Relaxed structures: monolayer ZrS3 on VTe2

The learned potential PET-MAD placed the sheet on the contact. DFT then relaxed the sheet and the contact's outer planes.

The sheet on a slab of the contact (S36Te40V20Zr12), relaxed in r2SCAN+rVV10:
108
Lattice="3.6346 5.1548 0 -14.5386 10.3096 0 0 0 33.787" pbc="T T F"
Te -0.848 1.89 7.099
Te 2.423 3.437 7.099
Te -3.756 3.952 7.099
Te -0.485 5.498 7.099
Te -6.664 6.014 7.099
Te -3.392 7.56 7.099
Te -9.571 8.076 7.099
Te -6.3 9.622 7.099
Te -12.479 10.138 7.099
Te -9.208 11.684 7.099
V 1.211 1.718 8.812
V -1.696 3.78 8.812
V 1.575 5.327 8.812
V -4.604 5.842 8.812
V -1.333 7.388 8.812
V -7.512 7.904 8.812
V -4.24 9.45 8.812
V -10.419 9.966 8.812
V -7.148 11.512 8.812
V -10.056 13.574 8.812
Te 0 0 10.496
Te -2.908 2.062 10.496
Te 0.364 3.608 10.496
Te -5.815 4.124 10.496
Te -2.544 5.67 10.496
Te -8.723 6.186 10.496
Te -5.452 7.732 10.496
Te -11.631 8.248 10.496
Te -8.36 9.794 10.496
Te -11.267 11.856 10.496
Te 2.435 3.498 13.837
Te -9.532 8.101 13.803
Te -6.253 9.634 13.832
Te -12.461 10.193 13.805
Te -9.181 11.723 13.79
Te -0.832 1.946 13.874
Te -3.723 3.98 13.915
Te -0.462 5.543 13.906
Te -6.616 6.021 13.869
Te -3.346 7.577 13.903
V -7.484 7.935 15.511
V -10.387 10.011 15.469
V -7.122 11.549 15.476
V -13.279 12.078 15.524
V -10.014 13.621 15.48
V -1.648 3.823 15.598
V 1.626 5.38 15.565
V -4.57 5.881 15.59
V -1.287 7.429 15.616
V -4.215 9.483 15.556
Te -8.718 6.246 17.223
Te -11.584 8.296 17.18
Te -8.335 9.85 17.19
Te -14.455 10.346 17.231
Te -11.196 11.905 17.2
Te -2.843 2.102 17.312
Te 0.443 3.648 17.273
Te -5.801 4.18 17.3
Te -2.508 5.713 17.315
Te -5.448 7.786 17.267
S -0.725 0.607 20.813
S -4.347 3.682 20.8
S -0.737 3.674 20.81
S -0.713 5.745 20.782
S -7.972 5.765 20.823
S -4.361 5.753 20.79
S -11.624 8.826 20.833
S -7.988 8.839 20.796
S -4.343 8.85 20.79
S -11.633 10.896 20.798
S -7.984 10.909 20.792
S -11.624 14.001 20.776
Zr -6.165 4.718 22.377
Zr -2.538 4.725 22.369
Zr 1.094 4.714 22.367
Zr -13.446 9.871 22.376
Zr -9.804 9.876 22.373
Zr -6.167 9.874 22.368
S -2.54 2.141 23.263
S 1.098 2.14 23.264
S -9.804 7.297 23.267
S -6.167 7.298 23.266
S -2.536 7.297 23.264
S -9.81 12.45 23.267
S -4.35 4.72 24.243
S -0.72 4.719 24.238
S 2.909 4.716 24.24
S -11.624 9.874 24.242
S -7.985 9.875 24.239
S -4.353 9.874 24.242
Zr -0.721 2.14 25.132
Zr -7.987 7.297 25.135
Zr -4.352 7.298 25.137
Zr -0.719 7.296 25.135
Zr -11.625 12.45 25.138
Zr -7.989 12.452 25.136
S -2.536 3.176 26.703
S 1.094 3.175 26.705
S -6.17 6.262 26.705
S -2.535 6.262 26.706
S 1.098 6.26 26.704
S -9.805 8.333 26.704
S -6.17 8.332 26.706
S -2.534 8.332 26.705
S -13.444 11.414 26.704
S -9.805 11.415 26.706
S -6.17 11.417 26.704
S -9.806 13.486 26.705
